Relaxed surfaces of STe3Ge4 (R3m)

Miller indices refer to the conventional cell with roughly a = 8.2 Å, c = 10.7 Å. A slab's termination, or an adsorbate's site, needn't be the most stable one. Unless it was free, the lattice is the bulk crystal's, which may come from another functional.

A (10-11) slab (12 Ge, 3 S and 9 Te atoms), relaxed in r2SCAN+rVV10 with the first 8 atoms held:
24
Lattice="5.9341 0 0 -0.2757 5.9276 0 0 0 29.1411" pbc="T T F"
Ge 3.065 0.168 13.052
Ge 5.633 2.858 13.052
Te 2.57 3.211 13.118
S 5.503 0.412 13.285
Ge 5.633 0.287 15.739
Ge 2.632 3.152 15.906
Te 2.57 0.369 16.089
Te 5.409 3.343 16.089
Te 2.643 3.142 7.092
Ge 3.236 0.04 7.302
Ge 5.768 2.693 7.302
S 5.666 0.256 7.486
Ge 5.893 0.039 9.872
Ge 2.76 3.03 9.899
Te 2.748 0.186 10.01
Te 5.6 3.174 10.01
Te 2.37 3.402 19.02
Ge 2.893 0.339 19.245
Ge 5.454 3.022 19.245
S 5.357 0.551 19.259
Ge 5.609 0.31 21.66
Ge 2.539 3.24 21.746
Te 2.443 0.469 22.003
Te 5.303 3.465 22.003

A (11-20) slab (12 Ge, 3 S and 9 Te atoms), relaxed in r2SCAN+rVV10:
24
Lattice="5.9341 0 0 0.5514 8.567 0 0 0 26.5663" pbc="T T F"
Te 3.2 1.964 7.07
Ge 5.915 1.968 7.529
Ge 3 3.828 9.104
Te 6.18 4.229 9.092
Ge 2.633 0.146 9.153
S 0.208 0.329 9.297
Ge 5.936 1.917 11.094
Te 3.125 1.973 11.2
Te 3.366 6.232 11.205
Ge 6.122 6.078 11.428
Ge 2.852 4.375 13.283
S 0.415 4.502 13.283
Ge 3.277 8.134 13.283
Te 6.471 8.472 13.283
Ge 6.122 6.078 15.138
Te 3.125 1.973 15.366
Te 3.366 6.232 15.361
Ge 5.936 1.917 15.472
S 0.208 0.329 17.27
Ge 2.633 0.146 17.413
Ge 3 3.828 17.462
Te 6.18 4.229 17.474
Ge 5.915 1.968 19.038
Te 3.2 1.964 19.496

A (21-31) slab (16 Ge, 4 S and 12 Te atoms), relaxed in r2SCAN+rVV10 with the first 16 atoms held:
32
Lattice="5.9341 0 0 0.8271 13.4879 0 0 0 25.9847" pbc="T T F"
Ge 5.959 1.161 10.769
Te 3.088 1.389 11.047
Ge 3.144 8.036 11.009
S 0.707 8.358 11.112
Te 3.364 5.474 12.335
Ge 3.577 11.971 12.264
Te 0.801 12.223 12.344
Ge 6.235 5.128 12.43
Ge 0.576 9.324 13.371
Ge 2.869 2.71 13.612
Te 3.64 9.551 13.65
S 0.431 3.032 13.714
Te 3.088 0.148 14.937
Ge 3.302 6.645 14.866
Te 0.525 6.897 14.946
Ge 0.852 13.29 15.033
Te 3.199 2.523 7.038
Ge 5.933 2.397 7.472
Ge 2.659 0.132 8.572
S 0.22 0.235 8.597
Ge 3 3.723 9.475
Te 6.17 4.08 9.624
Te 3.763 10.763 9.732
Ge 6.492 10.558 10.061
Ge 6.12 4.077 15.886
Te 3.407 4.127 16.155
Ge 3.474 11.195 16.322
S 1.05 11.273 16.269
Ge 2.953 1.246 17.499
Te 0.21 1.495 17.562
Ge 0.795 12.399 18.438
Te 3.997 12.292 18.837

A (10-14) slab (40 Ge, 10 S and 30 Te atoms), relaxed in r2SCAN+rVV10 with the first 28 atoms held:
80
Lattice="10.1177 0 0 0 16.3895 0 0 0 26.8215" pbc="T T F"
Ge 1.989 4.097 11.801
Ge 1.989 12.292 11.801
Ge 1.775 0 11.853
Ge 1.775 8.195 11.853
Te 6.957 4.097 12.155
Te 6.957 12.292 12.155
S 7.052 0 12.429
S 7.052 8.195 12.429
Ge 8.482 1.86 13.173
Ge 8.482 6.335 13.173
Ge 8.482 10.054 13.173
Ge 8.482 14.53 13.173
Te 3.627 2.042 13.415
Te 3.627 6.153 13.415
Te 3.627 10.236 13.415
Te 3.627 14.348 13.415
Ge 5.469 0 14.314
Ge 5.469 8.195 14.314
Ge 5.255 4.097 14.365
Ge 5.255 12.292 14.365
Te 0.319 0 14.667
Te 0.319 8.195 14.667
S 0.415 4.097 14.942
S 0.415 12.292 14.942
Ge 1.844 2.238 15.686
Ge 1.844 5.957 15.686
Ge 1.844 10.433 15.686
Ge 1.844 14.152 15.686
Te 9.895 4.09 7.148
S 9.952 0.192 7.683
S 9.945 7.996 7.665
Ge 1.211 2.055 8.298
Te 6.588 2.06 8.292
Ge 1.21 6.146 8.299
Te 6.588 6.122 8.285
Ge 1.267 9.72 8.372
Te 6.704 10.287 8.361
Te 6.696 14.304 8.364
Ge 1.258 14.861 8.392
Ge 8.15 4.094 9.261
Ge 8.179 0.057 9.415
Ge 8.186 8.132 9.404
Te 3.385 8.288 9.53
Ge 8.134 12.288 9.49
Te 3.385 16.299 9.567
S 3.574 4.093 9.922
S 3.56 12.297 9.952
Ge 5.019 2.251 10.576
Ge 5.018 5.944 10.568
Ge 4.966 10.404 10.601
Ge 4.978 14.175 10.61
Te 0.168 2.099 10.893
Te 0.169 6.095 10.894
Te 0.152 10.24 10.879
Te 0.143 14.342 10.892
Te 7.14 2.069 15.931
Te 7.144 14.329 15.924
Te 7.169 6.141 15.997
Te 7.169 10.242 15.986
Ge 9.059 12.253 16.846
Ge 8.811 0.011 16.853
Ge 9.069 4.137 16.858
S 3.798 16.383 16.878
Te 3.86 12.432 17.05
Te 3.852 3.941 17.079
S 4.031 8.19 17.147
Ge 8.725 8.19 17.114
Ge 5.193 1.721 17.938
Ge 5.196 14.655 17.924
Ge 5.483 6.507 18.252
Ge 5.481 9.875 18.252
Te 0.595 1.986 18.513
Te 0.719 6.159 18.53
Te 0.728 10.236 18.515
Te 0.605 14.378 18.507
Ge 2.427 16.382 19.002
Ge 2.534 8.193 19.099
Ge 2.271 4.02 19.326
Ge 2.288 12.359 19.31
Te 7.221 8.201 19.541
